Relaxed point defects in TaZn2N3 (Cmc21)

Each is one defect in a periodic cell, named by the atoms that it adds and removes. Nearby atoms may have rearranged, and its site needn't be the most stable one. Unless it was free, the lattice is the bulk crystal's, which may come from another functional.

Ta in place of one N atom (N35Ta13Zn24, charge -3, atomic moments summing to 0.7 μB), loosely relaxed in r2SCAN+rVV10:
72
Lattice="-9.762 0 0 -4.881 -8.5749 0 0 0 10.7259" pbc="T T T"
Ta -9.794 -6.657 0.048
Ta -4.902 -3.805 0.019
Zn -11.42 -3.715 0.038
Zn -8.098 -3.727 0.044
Zn -6.6 -0.938 0.086
Zn -3.189 -0.936 0.072
N -6.634 -6.692 1.816
N -9.774 -1.116 1.854
N -9.815 -6.603 2.021
N -11.307 -3.801 2.049
N -4.915 -3.766 2.002
N -8.184 -3.843 2.059
N -6.472 -0.974 2.092
N -3.346 -1.008 2.08
Ta -5.019 -7.665 2.221
N -13.151 -6.622 2.321
Zn -8.101 -7.672 2.701
Zn -6.593 -4.892 2.658
Ta -9.755 -4.728 2.675
Zn -3.149 -4.701 2.696
Zn -8.151 -1.921 2.723
Ta -4.912 -1.903 2.703
Zn -1.638 -1.892 2.733
Zn -11.516 -7.653 2.761
Ta -4.737 -6.409 4.434
N -9.728 -4.787 4.638
N -11.13 -7.692 4.739
N -8.302 -7.683 4.696
N -6.38 -4.935 4.717
N -4.89 -2.023 4.666
N -8.177 -1.901 4.736
N -1.568 -1.846 4.727
N -3.244 -4.767 4.778
Ta -9.738 -0.803 5.176
Ta -9.719 -6.641 5.392
Zn -8.016 -3.804 5.366
Zn -11.394 -3.725 5.403
Zn -6.549 -0.995 5.408
Zn -3.216 -0.988 5.382
Ta -4.853 -3.878 5.462
Zn -6.811 -6.962 5.671
Zn -12.559 -6.969 5.813
N -9.745 -0.846 7.192
N -9.766 -6.563 7.39
N -11.281 -3.753 7.431
N -8.196 -3.766 7.392
N -4.858 -3.717 7.445
N -6.422 -0.945 7.444
N -3.321 -0.944 7.416
Ta -4.862 -7.412 7.502
N -6.643 -6.565 7.61
N -12.853 -6.559 7.7
Ta -9.734 -4.692 8.048
Zn -8.155 -1.837 8
Zn -1.585 -1.811 8
Zn -6.591 -4.697 8.13
Ta -4.862 -1.849 8.079
Zn -11.353 -7.671 8.249
Zn -8.156 -7.661 8.16
Zn -3.121 -4.689 8.186
N -4.91 -7.697 9.657
N -9.757 -4.799 10.033
N -8.187 -1.865 10.035
N -1.593 -1.864 10.037
N -8.293 -7.636 10.147
N -6.457 -4.712 10.141
N -4.884 -1.937 10.062
N -3.316 -4.729 10.217
N -11.36 -7.601 10.254
Zn -6.506 -6.713 10.51
Zn -13.143 -6.717 10.576
Ta -9.772 -0.898 10.595

Ta in place of one Zn atom (N36Ta13Zn23, charge +3), loosely relaxed in r2SCAN+rVV10:
72
Lattice="-9.762 0 0 -4.881 -8.5749 0 0 0 10.7259" pbc="T T T"
Ta -9.801 -1.02 0.002
Zn -6.613 -6.592 0.091
Zn -11.354 -3.765 0.058
Zn -8.07 -3.779 0.058
Zn -6.574 -1.005 0.068
Zn -3.212 -0.927 0.063
N -13.046 -6.674 1.898
N -9.728 -6.598 1.945
N -4.894 -3.753 1.934
N -11.318 -3.836 2.049
N -9.793 -0.877 1.974
N -6.425 -6.709 2.082
N -8.182 -3.817 2.065
N -6.46 -0.951 2.058
N -3.332 -0.966 2.068
Zn -11.355 -7.662 2.741
Ta -4.877 -7.616 2.677
Ta -9.738 -4.737 2.677
Zn -3.195 -4.719 2.747
Zn -8.082 -1.936 2.749
Ta -4.892 -1.884 2.667
Zn -1.72 -1.946 2.746
Zn -8.082 -7.671 2.758
Zn -6.559 -4.784 2.751
N -4.876 -7.685 4.632
N -4.885 -1.977 4.642
N -11.338 -7.6 4.733
N -9.753 -4.834 4.651
N -3.328 -4.756 4.731
N -8.21 -1.891 4.746
N -1.577 -1.903 4.742
N -8.207 -7.6 4.752
N -6.442 -4.747 4.752
Ta -9.78 -0.986 5.34
Ta -9.769 -6.686 5.358
Zn -12.972 -6.643 5.38
Zn -6.572 -6.634 5.386
Zn -11.431 -3.789 5.391
Zn -8.086 -3.784 5.399
Ta -4.891 -3.829 5.359
Zn -6.568 -0.932 5.386
Zn -3.213 -0.93 5.398
N -9.777 -0.893 7.328
N -6.449 -6.677 7.418
N -9.775 -6.603 7.355
N -11.305 -3.817 7.426
N -8.186 -3.823 7.423
N -4.877 -3.741 7.359
N -6.461 -0.97 7.419
N -3.332 -0.956 7.424
N -13.101 -6.674 7.46
Zn -11.423 -7.655 7.956
Ta -4.908 -7.617 7.983
Ta -9.738 -4.735 8.029
Zn -3.191 -4.748 7.953
Ta -4.887 -1.869 8.028
Zn -8.087 -7.647 8.052
Zn -6.553 -4.779 8.064
Zn -8.094 -1.937 8.061
Zn -1.695 -1.924 8.053
N -4.825 -7.667 10.036
N -9.726 -4.844 10.032
N -4.899 -1.952 10.031
N -11.367 -7.587 10.113
N -8.167 -7.606 10.095
N -3.274 -4.817 10.11
N -6.416 -4.735 10.117
N -8.23 -1.89 10.105
N -1.597 -1.9 10.09
Ta -12.98 -6.669 10.678
Ta -9.7 -6.682 10.716
Ta -4.886 -3.798 10.704

Ta in place of one Zn atom (N36Ta13Zn23, charge +2, atomic moments summing to 0.7 μB), loosely relaxed in r2SCAN+rVV10:
72
Lattice="-9.762 0 0 -4.881 -8.5749 0 0 0 10.7259" pbc="T T T"
Ta -13.023 -6.751 0.022
Ta -9.767 -0.938 0.032
Zn -6.594 -6.6 0.053
Zn -8.092 -3.759 0.055
Zn -11.379 -3.74 0.055
Zn -6.581 -1.001 0.079
Zn -3.205 -0.92 0.062
N -9.712 -6.605 1.948
N -4.89 -3.756 1.941
N -12.994 -6.602 1.989
N -9.816 -0.951 2.022
N -6.395 -6.724 2.052
N -11.307 -3.837 2.051
N -8.175 -3.833 2.063
N -6.459 -0.955 2.074
N -3.337 -0.971 2.069
Ta -4.829 -7.638 2.62
Zn -11.35 -7.654 2.744
Zn -8.049 -7.676 2.743
Zn -6.546 -4.804 2.73
Ta -9.736 -4.741 2.677
Zn -1.712 -1.953 2.743
Zn -8.091 -1.949 2.741
Ta -4.892 -1.89 2.673
Zn -3.18 -4.708 2.771
N -4.857 -7.693 4.605
N -11.323 -7.603 4.738
N -8.198 -7.601 4.741
N -9.753 -4.834 4.656
N -6.435 -4.748 4.737
N -4.882 -1.977 4.65
N -8.196 -1.906 4.744
N -1.588 -1.913 4.746
N -3.321 -4.74 4.757
Ta -9.776 -0.993 5.309
Ta -9.759 -6.688 5.36
Zn -12.971 -6.644 5.363
Zn -6.55 -6.643 5.357
Zn -11.43 -3.784 5.421
Zn -8.078 -3.791 5.401
Ta -4.891 -3.827 5.369
Zn -6.568 -0.933 5.39
Zn -3.209 -0.929 5.403
N -9.781 -0.914 7.289
N -13.085 -6.667 7.417
N -6.469 -6.662 7.384
N -9.776 -6.601 7.356
N -8.197 -3.817 7.426
N -4.881 -3.74 7.369
N -6.461 -0.97 7.424
N -3.331 -0.956 7.429
N -11.321 -3.818 7.455
Ta -4.911 -7.609 7.91
Zn -11.431 -7.65 7.967
Zn -3.203 -4.77 7.999
Ta -9.747 -4.734 8.038
Ta -4.888 -1.869 8.036
Zn -8.085 -7.644 8.054
Zn -6.563 -4.779 8.066
Zn -8.111 -1.924 8.065
Zn -1.682 -1.913 8.075
N -4.889 -7.627 9.902
N -9.743 -4.839 10.035
N -4.9 -1.952 10.035
N -11.379 -7.599 10.118
N -8.187 -7.595 10.092
N -3.311 -4.852 10.15
N -6.447 -4.723 10.112
N -8.236 -1.869 10.105
N -1.574 -1.856 10.11
Ta -9.721 -6.678 10.717
Ta -4.9 -3.807 10.706

Zn in place of one Ta atom (N72Ta23Zn49, charge -3), relaxed in r2SCAN+rVV10:
144
Lattice="9.762 5.7166 5.3629 -9.762 5.7166 5.3629 0 -11.4331 5.3629" pbc="T T T"
N -0.001 -0.973 1.943
N -1.639 1.893 2.065
N 1.637 1.894 2.064
Ta -0.001 -4.762 2.681
Zn -1.618 -1.89 2.694
Zn 1.617 -1.89 2.694
Zn -3.13 0.903 2.72
Zn 3.128 0.903 2.72
Zn -0.001 1.019 2.67
N -4.876 3.741 4.647
N 4.875 3.741 4.647
N -0.001 -4.85 4.665
N -1.594 -1.906 4.728
N 1.592 -1.906 4.728
N -0.001 0.839 4.795
N -3.349 0.949 4.758
N 3.347 0.949 4.758
N -1.568 3.829 4.765
N 1.566 3.829 4.765
Ta -0.001 -0.989 5.341
Zn -1.635 1.888 5.32
Zn 1.632 1.888 5.32
Ta -0.001 -6.714 5.365
Zn -1.678 -3.78 5.391
Zn 1.676 -3.78 5.391
Zn -3.195 -0.936 5.39
Zn 3.192 -0.936 5.389
Ta -4.89 1.88 5.354
Ta 4.888 1.88 5.353
Ta -0.001 4.741 5.351
Zn -6.567 4.794 5.412
Zn -3.204 4.786 5.402
Zn 3.202 4.786 5.402
Zn 6.566 4.794 5.411
N -0.001 -6.595 7.343
N -4.884 -3.752 7.33
N 4.883 -3.752 7.33
N -4.88 1.956 7.34
N 4.879 1.956 7.339
N -0.001 4.834 7.341
N -4.846 7.682 7.326
N 4.844 7.683 7.325
N -3.332 -6.673 7.426
N 3.331 -6.674 7.426
N -1.569 -3.836 7.42
N 1.568 -3.836 7.421
N -6.445 -0.975 7.422
N -3.321 -0.977 7.426
N 3.319 -0.978 7.425
N 6.444 -0.976 7.422
N -0.001 -0.925 7.352
N -8.198 1.863 7.436
N -1.58 1.902 7.413
N 1.579 1.902 7.413
N 8.197 1.863 7.435
N -6.426 4.715 7.424
N 6.424 4.715 7.423
N -3.317 4.754 7.426
N 3.315 4.754 7.427
N -1.56 7.61 7.425
N 1.559 7.61 7.425
Ta -4.879 -7.612 8.027
Ta 4.878 -7.612 8.027
Ta -0.001 -4.752 8.034
Ta -4.883 -1.894 8.032
Ta 4.881 -1.894 8.032
Ta -0.001 0.972 7.959
Ta -4.875 3.819 8.038
Ta 4.873 3.819 8.038
Ta -0.001 6.691 8.038
Zn -1.677 -7.74 8.082
Zn 1.678 -7.74 8.083
Zn -6.568 -4.798 8.091
Zn -3.201 -4.801 8.088
Zn 3.2 -4.801 8.088
Zn 6.568 -4.798 8.092
Zn -8.088 -1.946 8.088
Zn -1.671 -1.942 8.072
Zn 1.669 -1.941 8.071
Zn 8.087 -1.947 8.088
Zn -6.561 0.92 8.09
Zn -3.195 0.922 8.067
Zn 3.193 0.921 8.066
Zn 6.56 0.92 8.09
Zn -1.679 3.778 8.069
Zn 1.678 3.779 8.069
Zn -3.206 6.646 8.088
Zn 3.205 6.646 8.088
N -0.001 -4.822 10.019
N -4.882 -1.973 10.012
N 4.881 -1.972 10.011
N -0.001 0.884 9.958
N -4.87 3.733 10.024
N 4.867 3.733 10.024
N -0.001 6.604 10.018
N -6.436 -4.756 10.091
N 6.434 -4.755 10.091
N -3.313 -4.748 10.106
N 3.312 -4.748 10.106
N -8.199 -1.894 10.088
N -1.566 -1.897 10.102
N 1.564 -1.896 10.101
N 8.197 -1.893 10.088
N -6.439 0.952 10.11
N -3.313 0.957 10.099
N 3.312 0.957 10.098
N 6.437 0.952 10.109
N -1.563 3.82 10.1
N 1.561 3.819 10.1
N -3.304 6.675 10.111
N 3.302 6.676 10.111
N -1.572 9.54 10.109
N 1.571 9.54 10.109
Ta -4.887 -3.838 10.715
Ta 4.885 -3.837 10.715
Ta -0.001 -0.965 10.691
Ta -4.877 1.873 10.714
Zn -1.664 1.919 10.747
Zn 1.663 1.919 10.747
Ta 4.876 1.873 10.714
Ta -0.001 4.741 10.709
Zn -1.677 -3.786 10.77
Zn 1.675 -3.786 10.77
Zn -6.578 -0.942 10.779
Zn -3.207 -0.934 10.769
Zn 3.204 -0.934 10.769
Zn 6.574 -0.941 10.779
Zn -3.201 4.786 10.765
Zn 3.198 4.787 10.765
Zn -1.677 7.666 10.785
Zn 1.675 7.666 10.785
Ta -0.001 10.474 10.763
Zn -8.112 -3.804 10.862
Zn 8.109 -3.802 10.863
N 0 -0.888 12.669
N -0.001 4.811 12.684
N -3.312 -0.972 12.786
N 3.311 -0.972 12.786
N -1.565 1.885 12.768
N 1.565 1.885 12.767
Ta 0 0.968 13.398
Zn -1.669 -1.927 13.467
Zn 1.669 -1.927 13.467
N 0 0.901 15.355
